Relaxed surfaces of Sr3Ru3O13 (P-1)

Miller indices refer to the conventional cell with roughly a = 5.5 Å, b = 5.3 Å, c = 19.8 Å, alpha = 87.5°, beta = 86.4°, gamma = 89.3°. A slab's termination, or an adsorbate's site, needn't be the most stable one. Unless it was free, the lattice is the bulk crystal's, which may come from another functional.

A (11-1) slab (130 O, 30 Ru and 30 Sr atoms, net moment 3 μB), relaxed in r2SCAN with the first 62 atoms held:
190
Lattice="7.5689 0 0 -3.441 20.4396 0 0 0 37.347" pbc="T T F"
Ru 1.283 13.43 15.813
Sr 5.066 13.405 15.819
O -0.956 15.504 15.759
Ru 3.081 4.211 16.231
Sr -0.625 4.087 16.266
O 0.854 17.687 16.303
O 4.501 0.327 16.438
O 1.67 5.272 16.372
O -0.25 9.43 16.384
O -0.132 12.578 16.457
Ru -0.567 16.806 16.898
Sr 3.22 16.809 16.892
O 7.172 1.708 17.013
O 1.714 14.71 16.963
O -1.983 17.862 17.049
O -1.086 6.532 17.204
O 0.789 2.255 17.273
O 2.786 9.683 17.3
Sr 1.28 7.585 17.372
Ru 5.068 7.587 17.364
O 3.424 3.618 17.817
O 4.633 11.815 17.806
O 4.75 14.963 17.879
O 2.831 19.129 17.887
O 3.648 6.701 17.955
Ru 1.411 20.179 18.026
Sr -2.439 20.301 17.992
Sr -0.565 10.988 18.444
Ru 3.218 10.964 18.45
O 5.457 8.888 18.503
O -0.135 16.264 18.535
O 1.803 12.024 18.593
O -0.085 19.452 18.643
O 6.536 3.963 18.812
O 5.25 0.989 19.141
O 0.89 5.913 19.316
O 0.941 9.116 19.431
O -0.995 13.357 19.375
Ru -2.409 14.418 19.517
Sr 1.374 14.393 19.523
O 2.921 16.493 19.463
Ru -0.61 5.199 19.935
Sr 3.252 5.076 19.97
O -2.838 18.675 20.007
O 0.81 1.315 20.142
O 5.547 6.26 20.076
O 3.627 10.418 20.088
O 3.745 13.567 20.161
Sr -0.472 17.797 20.596
Ru 3.31 17.794 20.602
O 3.48 2.696 20.717
O -1.978 15.698 20.667
O 1.894 18.85 20.753
O 2.791 7.52 20.908
O 4.666 3.243 20.977
O -0.905 10.671 21.004
Ru 1.376 8.575 21.068
Sr 5.157 8.573 21.076
O -0.267 4.606 21.521
O 0.941 12.803 21.51
O 1.059 15.951 21.583
O -0.861 20.117 21.591
O 2.156 0.975 7.637
O 4.22 2.749 8.218
O 4.579 6.328 8.302
Ru 2.66 2.158 8.743
O 1.337 3.358 8.746
Sr 6.559 2.255 8.998
O 0.189 19.422 9.211
O 3.171 20.182 9.166
O 0.22 0.167 9.644
O 6.389 4.657 9.675
Ru 4.895 5.665 9.834
O 1.784 17.218 9.906
O 2.497 7.615 9.97
Sr 1.171 5.494 10.143
O 4.409 9.757 10.346
O 2.821 1.671 10.392
O 3.521 4.728 10.496
O 4.732 13.172 10.522
Ru 0.562 18.341 10.457
Sr 3.927 18.429 10.84
O 5.466 6.914 11.003
Ru 3 8.954 10.992
O 1.553 10.031 11.06
O -0.843 17.522 11.149
Sr -0.818 9.062 11.159
O 6.279 1.96 11.415
O 1.527 19.153 11.702
O -1.035 11.408 11.84
O 0.722 3.834 11.915
Ru 5.046 12.423 12.013
O 2.584 14.387 12.04
O 0.667 7.13 12.058
Sr 1.292 12.279 12.21
Sr 3.102 3.088 12.547
O 4.111 16.622 12.519
Ru 6.768 3.17 12.579
O 5.383 4.278 12.665
O 3.38 8.429 12.661
O 3.634 11.574 12.723
O -3.037 19.875 12.778
O -1.919 13.626 13.213
Ru 2.775 15.634 13.248
Sr -1.057 15.944 13.216
O 3.216 0.701 13.279
O 1.407 16.751 13.344
O 2.594 5.554 13.439
O 4.424 1.201 13.536
Sr 4.978 6.577 13.6
O -1.128 8.724 13.6
Ru 1.189 6.605 13.679
O 0.79 10.814 14.125
O 7.072 2.552 14.161
O 0.988 14.057 14.167
O -1.217 18.18 14.17
O -0.224 5.704 14.264
Sr 1.134 19.259 14.251
Ru -2.61 19.276 14.355
Sr 3.172 9.977 14.724
O 1.557 7.917 14.812
Ru -0.648 9.983 14.759
O 3.604 15.261 14.791
O 5.517 11.047 14.893
O 3.49 18.499 14.985
O 2.665 2.985 15.095
O 1.298 0.065 15.466
O 4.568 4.95 15.606
O 4.645 8.121 15.721
O 2.697 12.369 15.663
Ru 1.153 0.724 21.73
Sr 4.882 0.855 21.711
O -0.016 7.691 21.717
O 1.824 9.842 22.238
Ru -0.465 11.941 22.167
Sr 3.332 11.953 22.243
O 3.734 17.258 22.241
O -1.883 12.999 22.306
O 3.807 20.408 22.376
O 2.736 4.985 22.489
O 1.547 1.95 22.89
O 4.799 6.833 23.031
O 2.815 14.29 23.074
O -0.726 17.427 23.123
O 4.923 10.084 23.206
Ru 1.409 15.349 23.197
Sr -2.397 15.357 23.188
Sr -0.35 6.046 23.65
Ru 3.345 6.06 23.706
O 1.008 19.639 23.68
O -0.005 11.414 23.791
O 4.678 2.319 23.862
O -0.023 14.563 23.886
O 1.952 7.146 24.01
Ru -0.388 18.724 24.267
Sr 3.361 18.744 24.342
O 1.942 16.586 24.363
O -0.222 3.677 24.47
O -1.783 19.779 24.568
O -0.765 8.412 24.698
Sr 1.581 9.483 24.692
Ru 5.394 9.519 24.841
O 2.766 11.647 24.829
O 0.822 4.254 25.074
O 3.798 5.268 25.14
O 4.639 13.692 25.088
O -2.521 16.915 25.131
O 6.385 0.639 25.299
Sr 1.108 1.739 25.384
Ru 5.046 1.797 25.473
O 3.97 8.748 25.487
Sr -0.659 13.1 25.801
O -1.619 10.789 25.917
O 0.224 18.245 25.885
Ru 3.277 12.945 25.982
O 3.501 1.154 26.137
O 1.71 13.827 26.198
O 5.584 3.018 26.526
Sr 1.484 16.212 26.768
O -0.951 15.478 26.877
Ru -2.454 16.54 26.873
O 3.368 17.965 26.894
O 3.8 12.221 27.427
O 3.889 15.414 27.426
O 0.773 0.125 27.544
Sr -0.284 19.778 27.731
O -1.862 17.852 27.954
Ru 3.765 19.295 28.129
O 2.119 19.986 28.062
O 3.938 18.873 29.765

A (10-1) slab (78 O, 18 Ru and 18 Sr atoms, net moment 3 μB), relaxed in r2SCAN with the first 68 atoms held:
114
Lattice="5.3222 0 0 -0.9319 20.8315 0 0 0 33.7102" pbc="T T F"
Sr 2.286 6.819 12.502
O 0.901 8.996 12.455
O 4.207 11.008 12.521
Ru 2.243 16.231 12.711
O 1.543 12.049 12.869
O 3.609 2.402 13.125
Sr 5.034 0.162 13.154
O 1.562 4.42 13.226
O 0.904 15.173 13.193
O 4.228 5.439 13.549
Ru -0.377 9.699 13.464
O 3.674 8.527 13.851
O 3.511 13.732 13.991
Ru 2.326 3.1 14.129
O 2.998 16.779 14.165
Ru 2.28 12.527 14.414
O 0.681 19.691 14.365
O 1.09 1.898 14.551
O 0.932 7.099 14.693
O 0.378 10.187 14.994
Ru 4.983 5.927 15.08
O 3.697 0.47 15.346
O 3.044 11.207 15.318
O 0.991 13.224 15.411
Sr -0.435 15.467 15.39
O 3.065 3.579 15.673
Ru 1.433 20.232 15.824
O 0.399 4.618 16.023
Sr 2.32 8.807 16.042
O 3.706 6.63 16.09
O -0.516 17.753 16.41
Sr 5.017 2.229 16.711
O 2.165 18.959 16.724
O 1.088 0.092 16.839
O 3.589 13.792 16.87
Sr -0.338 11.662 17.002
O 1.596 15.761 16.956
O 4.267 16.958 17.331
O 0.973 7.262 17.623
Sr 2.358 5.084 17.67
O 4.279 9.274 17.69
Ru 2.315 14.496 17.879
O 1.615 10.315 18.037
O 3.681 0.667 18.293
Sr 4.174 19.259 18.322
O 1.634 2.685 18.394
O 0.976 13.438 18.361
Ru -0.305 7.964 18.633
O 4.3 3.704 18.718
O 3.746 6.792 19.02
O 3.583 11.998 19.159
Ru 2.398 1.365 19.298
O 3.07 15.045 19.333
O 0.753 17.956 19.533
Ru 2.352 10.792 19.583
O 1.162 0.164 19.72
O 1.004 5.365 19.861
Ru 5.055 4.192 20.248
O 0.45 8.453 20.163
O 3.116 9.472 20.486
O 2.837 19.566 20.514
O 1.063 11.489 20.58
Sr -0.363 13.733 20.559
O 3.137 1.844 20.842
Ru 1.505 18.497 20.992
O 0.471 2.884 21.192
Sr 2.392 7.073 21.211
O 3.778 4.896 21.258
O 1.614 13.47 7.853
O 4.379 7.013 8.455
O 3.327 15.513 8.922
O 1.625 1.028 8.969
Ru 2.255 14.174 9.259
O 0.618 9.11 9.658
Ru 4.95 7.675 9.907
O 2.983 12.838 10.246
O 0.854 14.785 10.216
O 3.025 3.079 10.346
Sr -0.486 17.003 10.357
Ru 2.258 1.489 10.469
O 3.521 8.257 10.879
Sr 2.325 10.434 10.902
O 0.318 6.354 10.957
O 3.31 0.338 11.205
O -0.59 19.402 11.154
O 0.879 1.824 11.573
Sr 4.991 3.959 11.59
O 3.512 15.45 11.725
O 1.593 17.463 11.655
Sr -0.435 13.419 11.916
O 4.186 18.66 12.119
O -0.425 16.058 21.614
Sr 5.114 0.471 21.798
O 2.171 17.253 22.019
O 0.23 19.263 21.983
Sr -0.314 9.93 22.122
O 3.796 12.065 22.134
O 1.355 13.534 22.518
O 4.336 15.316 22.569
Sr 2.354 3.457 22.81
O 1.159 5.634 22.834
O 4.361 7.536 22.755
Ru 2.419 12.388 23.244
O 1.663 10.791 23.358
Sr 4.227 17.718 23.358
O 1.698 1.049 23.463
O 2.889 19.929 23.49
Ru -0.271 6.215 23.805
O 4.062 4.779 24.054
Ru 1.491 20.544 24.452
O 3.052 12.843 24.745
O 0.419 19.205 24.788
O 0.299 6.877 25.258
O 3.067 0.414 25.858

A (10-1) slab (104 O, 24 Ru and 24 Sr atoms, net moment 4 μB), relaxed in r2SCAN with the first 66 atoms held:
152
Lattice="5.3222 0 0 -0.9319 20.8315 0 0 0 38.8788" pbc="T T F"
Ru 4.983 5.927 15.08
O 3.697 0.47 15.346
O 3.044 11.207 15.318
O 0.991 13.224 15.411
Sr -0.435 15.467 15.39
O 3.065 3.579 15.673
Ru 1.433 20.232 15.824
O 0.399 4.618 16.023
Sr 2.32 8.807 16.042
O 3.706 6.63 16.09
O -0.516 17.753 16.41
Sr 5.017 2.229 16.711
O 2.165 18.959 16.724
O 1.088 0.092 16.839
O 3.589 13.792 16.87
Sr -0.338 11.662 17.002
O 1.596 15.761 16.956
O 4.267 16.958 17.331
O 0.973 7.262 17.623
Sr 2.358 5.084 17.67
O 4.279 9.274 17.69
Ru 2.315 14.496 17.879
O 1.615 10.315 18.037
O 3.681 0.667 18.293
Sr 4.174 19.259 18.322
O 1.634 2.685 18.394
O 0.976 13.438 18.361
Ru -0.305 7.964 18.633
O 4.3 3.704 18.718
O 3.746 6.792 19.02
O 3.583 11.998 19.159
Ru 2.398 1.365 19.298
O 3.07 15.045 19.333
O 0.753 17.956 19.533
Ru 2.352 10.792 19.583
O 1.162 0.164 19.72
O 1.004 5.365 19.861
Ru 5.055 4.192 20.248
O 0.45 8.453 20.163
O 3.116 9.472 20.486
O 2.837 19.566 20.514
O 1.063 11.489 20.58
Sr -0.363 13.733 20.559
O 3.137 1.844 20.842
Ru 1.505 18.497 20.992
O 0.471 2.884 21.192
Sr 2.392 7.073 21.211
O 3.778 4.896 21.258
O -0.444 16.018 21.579
Sr 5.089 0.494 21.88
O 2.237 17.225 21.892
O 3.661 12.058 22.039
O 0.228 19.189 22.007
O 1.668 14.026 22.124
Sr -0.266 9.927 22.171
O 4.339 15.223 22.499
Sr 2.43 3.349 22.839
O 1.045 5.527 22.792
O 4.351 7.539 22.859
Ru 2.387 12.761 23.048
O 1.687 8.58 23.206
O 1.047 11.704 23.53
Sr 4.246 17.525 23.491
O 2.821 19.764 23.462
O 1.706 0.951 23.563
Ru -0.233 6.23 23.801
O 1.638 13.355 7.832
O 4.412 6.945 8.453
O 1.709 0.955 8.871
O 3.322 15.42 8.911
Ru 2.259 14.074 9.239
O 0.611 9.057 9.701
Ru 4.95 7.613 9.914
O 3.002 12.759 10.236
O 0.846 14.669 10.186
O 3.091 2.985 10.31
Sr -0.474 16.89 10.339
Ru 2.275 1.424 10.393
O 3.513 8.167 10.88
Sr 2.343 10.368 10.911
O 0.349 6.317 10.965
O -0.6 19.307 11.069
O 3.267 0.261 11.198
O 0.855 1.764 11.439
Sr 5.015 3.925 11.595
O 1.628 17.367 11.594
O 3.51 15.368 11.736
Sr -0.429 13.352 11.924
O 4.228 18.577 12.071
O 4.31 10.916 12.411
O 0.978 8.96 12.543
Sr 2.27 6.805 12.571
Ru 2.255 16.178 12.718
O 1.588 11.98 12.859
Sr 5.056 0.088 13.021
O 1.673 4.369 13.125
O 3.682 2.383 13.15
O 0.872 15.147 13.18
O 4.27 5.42 13.538
Ru -0.335 9.674 13.494
O 3.709 8.508 13.86
O 3.528 13.696 14.022
Ru 2.374 3.059 14.124
O 3 16.821 14.141
O 0.693 19.709 14.342
Ru 2.264 12.518 14.416
O 1.082 1.9 14.456
O 0.952 7.089 14.719
O 0.391 10.212 15.014
O 4.36 1.947 23.865
O 3.798 5.069 24.162
O 3.666 10.261 24.425
O 3.129 13.288 24.528
Ru 1.553 20.469 24.464
O 0.826 16.186 24.719
Ru 2.378 9.097 24.756
O 0.281 19.3 24.86
O 1.041 3.649 25.023
O 0.482 6.738 25.342
Ru 5.084 2.482 25.387
O 1.067 9.775 25.724
O 2.925 17.879 25.686
O 3.078 7.788 25.756
Sr -0.306 12.074 25.864
O 3.164 0.183 26.017
Ru 1.561 16.825 26.149
O 3.772 3.198 26.338
Sr 2.48 5.352 26.312
O 0.44 1.242 26.473
O -0.378 14.407 26.844
Sr 4.246 19.638 26.961
O 0.294 17.605 27.14
O 2.224 15.621 27.231
Sr -0.263 8.23 27.284
O 3.9 10.393 27.441
O 1.478 11.878 27.691
O 4.418 13.676 27.83
O 4.403 5.84 27.916
Sr 2.409 1.79 27.969
O 1.239 3.991 28.005
Ru 2.479 10.718 28.489
O 1.675 9.151 28.563
Sr 4.286 16.097 28.552
O 0.82 20.226 28.64
O 2.967 18.311 28.688
Ru -0.199 4.545 28.969
O 4.14 3.101 29.181
Ru 1.561 18.912 29.642
O 3.043 11.18 30.016
O 0.498 17.565 29.971
O 0.337 5.213 30.431
O 2.186 19.63 31.048

A (-111) slab (78 O, 18 Ru and 18 Sr atoms, net moment 1 μB), relaxed in r2SCAN with the first 46 atoms held:
114
Lattice="7.6695 0 0 -2.3024 20.1498 0 0 0 28.671" pbc="T T F"
Ru 1.705 11.389 11.856
Sr 5.539 11.363 11.853
O 0.219 15.365 12.19
O 0.253 12.245 12.411
O 1.189 7.155 12.55
O 1.214 4.037 12.773
O -0.675 18.202 12.829
Ru 5.585 17.227 13.004
Ru -0.263 8.011 13.105
Sr 3.573 8.036 13.109
O 2.074 10.137 13.056
O 3.266 15.204 13.105
Sr 1.747 17.339 13.092
O 5.956 7.01 13.307
O 4.195 18.122 13.508
O 3.896 2.855 13.555
O 5.031 13.088 13.73
O 1.665 19.745 13.796
O 5.072 9.952 13.972
O 3.052 5.728 14.208
Sr -0.261 13.94 14.304
Ru 3.579 13.936 14.306
O -1.712 16.085 14.307
O 6.886 2.55 14.362
Ru 1.607 4.713 14.364
Sr 5.448 4.709 14.366
O 2.134 12.92 14.462
O 0.115 8.696 14.697
O 0.154 5.559 14.943
O 1.244 19.06 14.856
O 1.288 15.801 15.116
O 0.982 0.516 15.175
O -0.769 11.638 15.362
Sr 3.433 1.307 15.572
O 1.914 3.441 15.563
O 3.112 8.512 15.614
Sr 1.613 10.613 15.561
Ru 5.449 10.638 15.564
Ru 7.264 1.418 15.674
O 5.85 0.453 15.875
O 3.962 14.614 15.898
O 3.997 11.494 16.12
O 4.932 6.404 16.258
O 4.958 3.286 16.481
Sr -0.353 7.285 16.817
Ru 3.481 7.26 16.814
O 4.032 9.602 8.35
O 2.81 15.901 8.424
O 1.063 18.312 8.66
O 4.033 18.396 8.787
O 5.213 4.674 9.119
Ru 2.557 17.512 9.052
O 5.462 7.462 9.181
O 2.335 7.583 9.415
O -0.506 15.91 9.454
Ru 3.948 8.382 9.567
Sr 0.081 8.508 9.574
Sr -1.309 18.251 9.705
O 0.374 0.532 10.089
O 1.165 13.764 10.094
O -0.29 6.196 10.356
O 1.261 10.566 10.369
Ru 5.657 5.625 10.457
Ru -0.251 14.637 10.622
Sr 3.526 14.689 10.615
O 3.051 3.264 10.704
O 5.926 13.641 10.706
Sr 1.978 5.459 10.799
O 2.484 17.058 10.778
O 4.194 9.352 11.052
O 5.234 19.957 11.089
O 4.188 6.452 11.198
O 5.256 16.565 11.39
O 4.892 1.272 11.479
O 3.185 12.356 11.611
O 5.922 4.343 11.743
Sr 7.265 2.143 11.918
O -0.661 9.205 11.851
Ru 3.488 2.153 11.975
O 2.081 1.189 12.242
O 3.099 17.467 16.435
Ru 1.696 16.498 16.698
O 5.847 9.443 16.818
Sr 5.589 16.503 16.753
O -0.739 14.305 16.927
O 2.001 6.293 17.057
O 0.291 17.38 17.192
O -0.072 2.093 17.281
O 0.995 12.198 17.471
O 0.992 9.296 17.618
O 5.323 18.837 17.582
O 2.694 1.589 17.887
Sr 3.205 13.19 17.871
Ru 5.432 4.012 18.048
O 6.925 5.008 17.966
O 2.128 15.384 17.968
Sr 1.656 3.96 18.053
Ru -0.474 13.023 18.213
O 3.924 8.082 18.3
O 5.474 12.452 18.314
O 4.017 4.886 18.578
O 4.811 18.113 18.581
Sr 6.477 0.393 18.946
Sr 5.103 10.141 19.095
Ru 1.237 10.265 19.104
O 5.683 2.737 19.215
O 2.848 11.066 19.256
O -0.278 11.184 19.489
Ru 2.615 1.132 19.611
O -0.03 13.974 19.552
O 1.138 0.249 19.872
O 4.109 0.332 20.004
O 2.365 2.741 20.242
O 1.153 9.044 20.32

A (-113) slab (104 O, 24 Ru and 24 Sr atoms, net moment 5.3 μB), relaxed in r2SCAN with the first 62 atoms held:
152
Lattice="7.6695 0 0 -2.1195 22.8865 0 0 0 29.316" pbc="T T F"
Ru 0.401 0.289 12.693
O 2.5 18.628 12.677
Sr 4.233 0.366 12.813
O 1.81 1.268 12.843
O 2.396 11.499 12.934
Sr 0.105 19.645 12.858
Ru 3.944 19.64 12.858
Sr 1.979 16.089 12.968
Ru 5.814 16.112 12.98
Sr 0.013 12.535 13.079
Ru 3.847 12.512 13.068
O -0.404 17.124 13.113
O 2.29 4.465 13.238
Sr -0.128 5.37 13.229
Sr 1.888 8.979 13.19
Ru 5.716 8.984 13.189
Ru 3.704 5.442 13.361
O -0.509 9.995 13.37
O 6.68 0.972 13.46
O -1.346 21.672 13.556
O 6.183 14.539 13.709
O 4.363 16.742 13.783
O 6.023 7.393 13.911
O 4.263 9.597 14.011
O 1.654 21.142 14.229
O 4.15 2.415 14.258
O 1.512 14.067 14.517
O 4.328 19.766 14.585
O 1.397 6.948 14.73
O 4.224 12.644 14.795
O 3.73 1.422 15.039
O 4.079 5.577 15.087
O 1.47 17.112 15.303
O -0.294 19.317 15.398
O 1.372 9.97 15.529
O -0.448 12.173 15.603
O 7.069 5.026 15.752
O 1.165 2.839 15.862
O -1.426 16.716 15.942
Ru 2.025 21.264 15.958
Ru 0.018 17.728 16.123
Sr 3.849 17.733 16.123
Sr -1.813 21.341 16.078
O 3.434 22.242 16.108
O 6.139 9.587 16.199
Ru 1.888 14.2 16.245
Sr 5.722 14.177 16.233
Ru -0.08 10.6 16.332
Sr 3.756 10.623 16.344
O 3.34 15.212 16.378
O 6.033 2.553 16.503
Sr 3.616 3.458 16.494
Ru 1.79 7.072 16.454
Sr 5.631 7.067 16.455
Ru -0.223 3.53 16.626
O 3.234 8.083 16.635
O 0.634 21.947 16.725
O 2.397 19.76 16.821
O 2.257 12.627 16.974
O 0.436 14.83 17.048
O 2.097 5.481 17.176
O 0.337 7.685 17.276
O 5.22 0.426 7.91
O 1.677 17.744 8.013
O 1.867 10.707 8.146
O 2.091 0.09 8.868
O 3.524 2.701 8.91
O 1.31 13.971 8.854
O 1.545 20.604 8.9
Ru 4.997 1.768 9.006
O 6.486 2.672 8.995
O -0.647 15.974 9.049
O 1.596 6.865 9.286
O -1.395 20.494 9.346
O 6.318 6.949 9.478
O 0.066 9.351 9.629
O 6.095 13.428 9.553
Ru 2.047 18.128 9.625
Ru 0.131 21.396 9.594
Sr 3.889 21.499 9.607
Ru -0.103 14.458 9.739
O 3.628 18.994 9.748
Sr 1.144 2.227 9.798
Ru 1.893 10.762 9.846
Sr 3.644 14.315 9.898
Sr 5.93 18.023 9.859
Ru 0.191 7.598 10.023
Sr 5.835 11.001 10.058
O 3.376 11.852 10.062
Sr 3.934 7.217 10.246
O 2.535 16.548 10.376
O 4.948 0.814 10.516
O 0.583 18.537 10.589
O 2.61 9.325 10.666
O 0.595 11.702 10.669
O 0.075 0.167 10.951
O 0.564 4.372 10.954
O 5.341 15.956 11.281
O 0.543 21.616 11.317
O 5.348 8.91 11.451
O 0.35 14.602 11.457
O 0.067 3.38 11.698
O 0.323 7.473 11.796
O 5.413 19.009 12.079
O 3.637 21.22 12.116
O 5.327 11.916 12.285
O 5.062 4.886 12.404
O 3.425 14.082 12.356
O 3.299 6.997 12.552
O 5.419 19.226 17.524
O 0.136 0.453 17.607
O 5.366 12.123 17.819
O 0.419 17.821 17.855
O 5.176 5.105 17.992
O 0.373 10.738 18.043
O 5.143 22.359 18.333
O 0.099 3.67 18.368
O 5.157 15.17 18.583
O 5.146 8.159 18.721
O 3.174 17.328 18.703
O 2.883 3.007 18.787
O 3.213 10.146 18.962
Sr 1.928 19.43 19.156
O 2.244 14.79 19.322
Sr -0.158 15.723 19.263
Ru 5.729 19.27 19.282
Sr 1.998 12.298 19.415
Sr 6.681 1.614 19.49
Sr -0.223 8.683 19.472
Ru 3.74 15.802 19.488
O 2.083 7.726 19.592
Ru 5.784 12.235 19.552
O -0.469 20.174 19.58
Sr 1.824 5.222 19.688
Ru 5.579 5.333 19.715
Ru 3.687 8.549 19.708
O -0.424 13.287 19.728
O -1.629 17.655 19.897
O -0.558 6.216 19.985
O 4.275 19.929 20.002
O 1.335 1.166 20.336
Ru 2.827 2.067 20.304
O 6.33 10.738 20.279
O 4.3 1.134 20.41
O 5.713 3.748 20.435
O 4.161 6.141 20.4
O 4.362 12.824 20.376
O 4.003 16.034 21.15
O 4.074 8.946 21.314
O 2.609 3.418 21.391
O 1.697 20.986 21.573
O 0.83 21.647 22.085

A (112) slab (78 O, 18 Ru and 18 Sr atoms, net moment 3 μB), relaxed in r2SCAN with the first 52 atoms held:
114
Lattice="7.5689 0 0 0.0654 20.7088 0 0 0 28.7807" pbc="T T F"
O 5.176 4.341 11.862
O 5.086 7.403 11.945
Ru 0.912 12.679 12.111
Sr 4.695 12.655 12.103
O 6.931 2.17 12.194
O 7.066 11.615 12.198
O 3.186 14.764 12.273
O 0.571 7.097 12.85
O 4.262 10.247 12.926
O 4.381 19.688 12.92
Ru 2.847 9.183 13.013
Sr 6.633 9.207 13.022
O 2.474 1.928 13.218
O 2.42 4.958 13.24
O 6.242 14.459 13.179
O 6.152 17.529 13.263
O 1.433 10.001 13.703
O 1.344 13.142 13.769
Ru 1.005 5.763 13.941
Sr 4.787 5.757 13.946
Ru 4.732 18.34 13.944
O 7.155 4.698 13.964
Sr 0.882 18.462 13.981
O 3.256 7.844 14.103
O 3.237 17.396 14.075
O 7.052 20.545 14.146
O 0.603 0.158 14.659
O 4.397 3.303 14.69
O 4.38 12.865 14.677
Sr 6.758 2.245 14.793
Ru 2.896 2.368 14.83
Ru 6.631 14.946 14.839
Sr 2.849 14.951 14.835
O 0.483 16.009 14.81
O 6.293 7.566 15.012
O 6.204 10.707 15.078
O 1.484 3.188 15.518
O 5.215 15.756 15.533
O 1.394 6.25 15.601
O 5.13 18.797 15.556
O 3.239 1.016 15.849
Sr 1.003 11.501 15.759
Ru 4.789 11.525 15.767
O 3.374 10.461 15.854
O 7.063 13.611 15.929
O 4.448 5.943 16.506
O 0.571 9.093 16.582
O 0.69 18.535 16.576
Ru 6.724 8.03 16.669
Sr 2.941 8.054 16.677
O 2.55 13.305 16.835
O 2.46 16.375 16.919
O 6.185 9.729 7.764
O 0.521 11.217 9.181
O 4.104 8.314 9.308
Ru 6.562 10.338 9.311
O 0.142 0.291 9.359
O 2.009 18.844 9.45
O 6.068 2.97 9.563
O 6.01 6.179 9.555
Sr 2.841 10.408 9.57
O 2.448 15.406 9.557
O 5.156 11.289 9.959
O 3.116 1.133 10.15
Ru 0.623 19.593 10.219
O 3.157 5.871 10.294
Ru 4.612 6.934 10.281
O 6.708 18.584 10.266
Sr 0.767 6.831 10.412
O 7.024 8.996 10.427
Sr 4.253 19.556 10.469
O 4.205 1.303 10.906
O 0.497 4.417 10.947
O 4.222 17.081 11.026
Ru 6.545 3.473 11.113
O 0.404 14.041 11.135
Ru 2.732 16.058 11.105
Sr 2.865 3.446 11.22
Sr 6.619 16.222 11.278
O 2.34 8.733 11.371
O 2.379 11.923 11.41
O 1.336 16.942 11.801
O 1.119 19.896 11.85
O 6.457 0.827 16.929
O 6.301 3.772 16.975
O 5.257 8.785 17.371
O 5.298 11.974 17.409
Sr 1.019 4.484 17.505
O 7.233 6.668 17.645
Sr 4.775 17.264 17.559
Ru 4.905 4.653 17.676
Ru 1.088 17.241 17.664
O 3.418 3.624 17.754
O 7.141 16.289 17.833
O 3.442 19.394 17.89
Sr 3.401 1.144 18.296
O 0.615 11.714 18.354
Sr 6.87 13.878 18.37
Ru 7.004 1.11 18.55
O 0.925 2.107 18.486
Ru 3.025 13.775 18.499
O 4.48 14.838 18.482
O 4.543 19.577 18.629
O 2.48 9.419 18.821
O 5.189 5.305 19.224
Sr 4.794 10.301 19.211
O 1.629 14.532 19.226
O 1.568 17.766 19.204
O 5.639 1.865 19.348
O 7.489 20.405 19.395
Ru 1.074 10.371 19.47
O 3.536 12.397 19.473
O 7.115 9.493 19.6
O 1.454 10.979 21.017

A (10-2) slab (78 O, 18 Ru and 18 Sr atoms, net moment 3.9 μB), relaxed in r2SCAN with the first 76 atoms held:
114
Lattice="5.3222 0 0 -1.0039 23.1505 0 0 0 33.1586" pbc="T T F"
O 0.847 16.594 11.928
Sr 2.214 8.155 12.312
Sr -0.579 18.786 12.408
O 0.537 23.132 12.351
O 1.49 5.656 12.482
O 0.829 10.289 12.752
O 4.156 6.577 13.025
Ru 2.254 4.167 13.068
Sr -0.482 14.717 13.129
O 1.018 2.902 13.211
O 4.135 12.235 13.267
O 3.445 16.823 13.476
O 3.625 1.332 13.667
O 1.471 13.172 13.838
Ru 2.293 0.183 13.894
Ru -0.449 10.748 13.893
O -0.66 20.786 13.912
O 3.602 9.519 14.009
O 1.452 18.722 13.999
O 0.86 7.94 14.511
O 2.021 21.892 14.487
Ru 4.911 6.711 14.626
Ru 2.171 17.283 14.617
O 4.123 19.805 14.632
O 2.993 4.289 14.68
O 0.832 16.145 14.851
O 1.016 0.63 15.038
O 0.327 5.225 15.253
O 3.439 14.562 15.307
Sr 4.945 2.742 15.39
O 0.306 10.883 15.494
Ru 2.208 13.292 15.451
O 3.634 7.171 15.767
O 2.972 11.804 16.037
Sr 4.03 21.827 16.112
Sr 2.248 9.303 16.207
O 2.926 17.493 16.157
O 3.609 0.866 16.584
O 0.919 13.75 16.578
Sr 2.286 5.311 16.963
O 0.609 20.287 17.002
O 1.562 2.811 17.133
Sr -0.507 15.941 17.058
O 0.901 7.444 17.403
Ru 2.326 1.322 17.719
O 4.228 3.732 17.676
Sr -0.41 11.872 17.78
O 1.09 0.057 17.862
O 4.207 9.39 17.918
O 3.517 13.978 18.127
O 2.693 21.637 18.317
Ru 4.946 7.903 18.544
O 1.543 10.327 18.488
Ru 1.361 20.488 18.545
O -0.588 17.941 18.563
O 3.674 6.674 18.66
O 1.524 15.878 18.65
O 2.093 19.047 19.138
O 0.932 5.095 19.161
O 3.065 1.444 19.331
Ru 4.983 3.866 19.277
Ru 2.243 14.438 19.268
O 4.195 16.96 19.283
O 0.904 13.3 19.502
O 0.084 20.936 19.689
O 0.399 2.38 19.904
O 3.511 11.717 19.958
Sr 4.014 23.048 20.041
O 0.378 8.038 20.145
Ru 2.28 10.447 20.102
O 3.706 4.326 20.418
O 3.044 8.959 20.687
O 2.998 14.648 20.808
Sr 4.102 18.982 20.763
Sr 2.32 6.459 20.858
O 2.677 21.172 21.235
O 1.672 3.217 7.597
O 4.312 9.273 8.412
Ru 2.27 3.382 9.17
O 1.494 15.78 9.316
O 2.982 4.986 9.427
O 3.305 2.068 9.684
Ru 4.88 9.581 9.978
O 0.528 11.051 10.069
O 0.852 3.436 10.301
O 0.253 8.056 10.698
Sr 4.971 5.564 10.759
Ru 2.195 16.132 10.823
O 3.319 17.47 10.757
O 3.447 9.923 11.056
O 3.51 20.856 11.079
O 3.287 22.062 11.2
Sr 4.959 1.6 11.514
O 2.871 14.574 11.48
Sr 2.255 12.038 11.56
O 3.594 3.75 11.995
O 0.928 10.852 21.165
Sr 2.276 2.563 21.609
Sr -0.445 12.955 21.634
O 1.641 0.006 21.706
O 1.09 4.685 22.112
Ru 1.314 21.588 22.346
Sr 4.881 9.04 22.422
O 0.256 20.179 22.381
O 4.279 6.549 22.473
O 3.67 11.159 22.853
O 4.01 3.547 23.094
Ru 4.976 5.021 23.186
O 1.261 12.618 23.415
O 1.505 9.68 23.77
O 2 21.905 23.868
Ru 2.247 11.278 23.984
O 0.22 5.326 24.754
O 2.845 11.496 25.551
